Relaxed structures from a DFT study of the etch step (*Ge)(*Si)(*SiH)SiH + HCl(g) → (*Si)(*SiH)SiHCl + *GeH (HCl breaking the Si-Ge back bond; Ge in place of one of the site's Si neighbours) on Si(100)-(2×1), with one H on each dimer atom

They can include metastable forms and reference structures, such as a clean host or a free molecule. Learned potentials proposed many of the starting structures, and made any amorphous part.

A slab (ClGeH25Si55), relaxed in r2SCAN+rVV10 with the first 32 atoms held:
82
Lattice="10.8715 0 0 0 10.8715 0 0 0 25" pbc="T T F"
H 0.806 0.806 6.005
H 6.239 0.804 6
H 1.912 1.912 6.005
H 7.35 1.914 6
H 3.524 3.524 6.005
H 8.957 3.522 6
H 4.63 4.63 6.005
H 10.068 4.632 6
H 0.804 6.239 6
H 6.242 6.242 6.005
H 7.348 7.348 6.005
H 1.914 7.35 6
H 3.522 8.957 6
H 8.959 8.959 6.005
H 4.632 10.068 6
H 10.066 10.066 6.005
Si 0 0 6.928
Si 5.436 0 6.928
Si 2.718 2.718 6.928
Si 8.154 2.718 6.928
Si 0 5.436 6.928
Si 5.436 5.436 6.928
Si 2.718 8.154 6.928
Si 8.154 8.154 6.928
Si 4.077 1.359 8.287
Si 9.513 1.359 8.287
Si 1.359 4.077 8.287
Si 6.795 4.077 8.287
Si 4.077 6.795 8.287
Si 9.513 6.795 8.287
Si 1.359 9.513 8.287
Si 6.795 9.513 8.287
Si 8.131 0.023 9.644
Si 5.459 2.695 9.643
Si 10.85 2.742 9.644
Si 8.176 5.413 9.642
Si 2.693 5.458 9.644
Si 0.022 8.132 9.642
Si 5.413 8.176 9.644
Si 2.741 10.847 9.644
Si 1.361 1.359 10.919
Si 4.076 4.075 10.917
Si 6.797 6.795 10.918
Si 9.512 9.51 10.918
Si 6.796 1.36 11.083
Si 9.514 4.081 11.082
Si 1.355 6.795 11.082
Si 4.076 9.51 11.085
Si 2.727 2.709 12.234
Si 5.437 5.434 12.229
Si 8.154 8.153 12.239
Si 0.003 10.868 12.231
Si 8.158 2.722 12.481
Si 10.85 5.458 12.484
Si 2.716 8.147 12.484
Si 5.437 10.87 12.482
Si 9.58 1.273 13.719
Si 4.008 1.433 13.725
Si 6.724 4.155 13.718
Si 4.16 6.718 13.722
Si 9.427 6.877 13.747
Si 6.868 9.438 13.723
Si 1.28 9.58 13.722
Ge 1.432 4.021 13.763
Si 2.228 0.482 14.943
Si 0.507 2.157 14.945
Si 4.952 3.215 14.944
Si 5.937 7.654 14.94
Si 8.653 10.366 14.943
Si 3.279 4.938 14.978
Si 7.63 5.946 14.952
Si 10.36 8.671 14.955
H 2.601 0.106 16.339
H 5.343 2.827 16.332
H 7.975 5.563 16.349
H 5.552 8.031 16.332
H 8.275 10.756 16.334
H 0.125 2.493 16.36
H 2.937 5.317 16.377
H 10.742 8.325 16.354
H 0.093 4.212 16.917
Cl 0.013 5.442 17.297

A slab (ClGeH25Si55), relaxed in r2SCAN+rVV10 with the first 32 atoms held:
82
Lattice="10.8715 0 0 0 10.8715 0 0 0 25" pbc="T T F"
H 0.806 0.806 6.005
H 6.239 0.804 6
H 1.912 1.912 6.005
H 7.35 1.914 6
H 3.524 3.524 6.005
H 8.957 3.522 6
H 4.63 4.63 6.005
H 10.068 4.632 6
H 0.804 6.239 6
H 6.242 6.242 6.005
H 7.348 7.348 6.005
H 1.914 7.35 6
H 3.522 8.957 6
H 8.959 8.959 6.005
H 4.632 10.068 6
H 10.066 10.066 6.005
Si 0 0 6.928
Si 5.436 0 6.928
Si 2.718 2.718 6.928
Si 8.154 2.718 6.928
Si 0 5.436 6.928
Si 5.436 5.436 6.928
Si 2.718 8.154 6.928
Si 8.154 8.154 6.928
Si 4.077 1.359 8.287
Si 9.513 1.359 8.287
Si 1.359 4.077 8.287
Si 6.795 4.077 8.287
Si 4.077 6.795 8.287
Si 9.513 6.795 8.287
Si 1.359 9.513 8.287
Si 6.795 9.513 8.287
Si 8.131 0.023 9.644
Si 5.46 2.695 9.644
Si 10.849 2.743 9.644
Si 8.176 5.413 9.642
Si 2.693 5.457 9.644
Si 0.022 8.131 9.642
Si 5.413 8.176 9.644
Si 2.741 10.848 9.643
Si 1.36 1.36 10.917
Si 4.076 4.075 10.919
Si 6.797 6.796 10.919
Si 9.512 9.511 10.918
Si 6.797 1.36 11.084
Si 9.512 4.081 11.083
Si 1.355 6.793 11.082
Si 4.076 9.511 11.083
Si 0.002 -0.001 12.229
Si 2.726 2.709 12.233
Si 5.439 5.433 12.231
Si 8.154 8.153 12.238
Si 5.437 -0.001 12.482
Si 8.161 2.72 12.484
Si 10.849 5.458 12.485
Si 2.713 8.149 12.481
Si 9.589 1.277 13.722
Si 4.003 1.429 13.724
Si 6.727 4.156 13.723
Si 4.162 6.727 13.719
Si 9.429 6.881 13.748
Si 6.869 9.439 13.721
Si 1.28 9.583 13.718
Ge 1.416 4.005 13.764
Si 2.221 0.484 14.943
Si 4.954 3.208 14.943
Si 3.278 4.929 14.948
Si 5.941 7.656 14.942
Si 8.653 10.37 14.939
Si 0.498 2.157 14.978
Si 7.635 5.948 14.954
Si 10.361 8.678 14.951
H 2.61 0.093 16.331
H 5.33 2.834 16.339
H 5.551 8.034 16.333
H 10.745 8.337 16.349
H 8.274 10.756 16.331
H 0.121 2.496 16.379
H 2.949 5.312 16.364
H 7.977 5.568 16.354
H 1.235 5.334 16.949
Cl 10.868 5.426 17.299

A slab (ClGeH25Si55), relaxed in r2SCAN+rVV10 with the first 32 atoms held:
82
Lattice="10.8715 0 0 0 10.8715 0 0 0 25" pbc="T T F"
H 0.806 0.806 6.006
H 6.239 0.804 6
H 1.912 1.912 6.006
H 7.35 1.914 6
H 3.524 3.524 6.006
H 8.957 3.522 6
H 4.63 4.63 6.006
H 10.068 4.632 6
H 0.804 6.239 6
H 6.242 6.242 6.006
H 7.348 7.348 6.006
H 1.914 7.35 6
H 3.522 8.957 6
H 8.959 8.959 6.006
H 4.632 10.068 6
H 10.066 10.066 6.006
Si 0 0 6.928
Si 5.436 0 6.928
Si 2.718 2.718 6.928
Si 8.154 2.718 6.928
Si 0 5.436 6.928
Si 5.436 5.436 6.928
Si 2.718 8.154 6.928
Si 8.154 8.154 6.928
Si 4.077 1.359 8.287
Si 9.513 1.359 8.287
Si 1.359 4.077 8.287
Si 6.795 4.077 8.287
Si 4.077 6.795 8.287
Si 9.513 6.795 8.287
Si 1.359 9.513 8.287
Si 6.795 9.513 8.287
Si 8.13 0.027 9.643
Si 5.46 2.704 9.645
Si 10.856 2.735 9.637
Si 8.146 5.426 9.631
Si 2.698 5.461 9.646
Si 0.035 8.133 9.641
Si 5.41 8.174 9.655
Si 2.749 10.829 9.653
Si 1.374 1.352 10.914
Si 4.09 4.095 10.926
Si 6.775 6.791 10.946
Si 9.526 9.52 10.903
Si 9.475 4.072 11.025
Si 6.79 1.364 11.083
Si 1.368 6.797 11.088
Si 4.074 9.484 11.123
Si 2.741 2.719 12.214
Si 8.157 8.177 12.213
Si 0.022 10.864 12.232
Si 5.431 5.424 12.299
Si 10.784 5.461 12.389
Si 5.426 0.019 12.49
Si 8.177 2.714 12.468
Si 2.725 8.105 12.563
Ge 1.3 3.978 13.617
Si 9.613 1.283 13.715
Si 3.995 1.463 13.74
Si 6.778 4.145 13.739
Si 9.441 6.9 13.697
Si 6.915 9.495 13.694
Si 1.296 9.594 13.745
Si 4.223 6.717 13.859
H 2.235 4.935 14.361
Si 7.689 5.972 14.94
Si 6.042 7.732 14.933
Si 10.372 8.669 14.945
Si 8.686 10.386 14.937
Si 2.213 0.522 14.965
Si 0.491 2.2 14.976
Si 5.102 3.103 15.023
Si 4.062 5.143 15.673
H 5.662 2.512 16.276
H 8.085 5.607 16.332
H 5.688 8.121 16.329
H 10.731 8.27 16.337
H 8.288 10.766 16.324
H 2.602 0.145 16.355
H 0.092 2.604 16.353
H 5.122 5.638 16.604
Cl 2.435 5.087 16.97
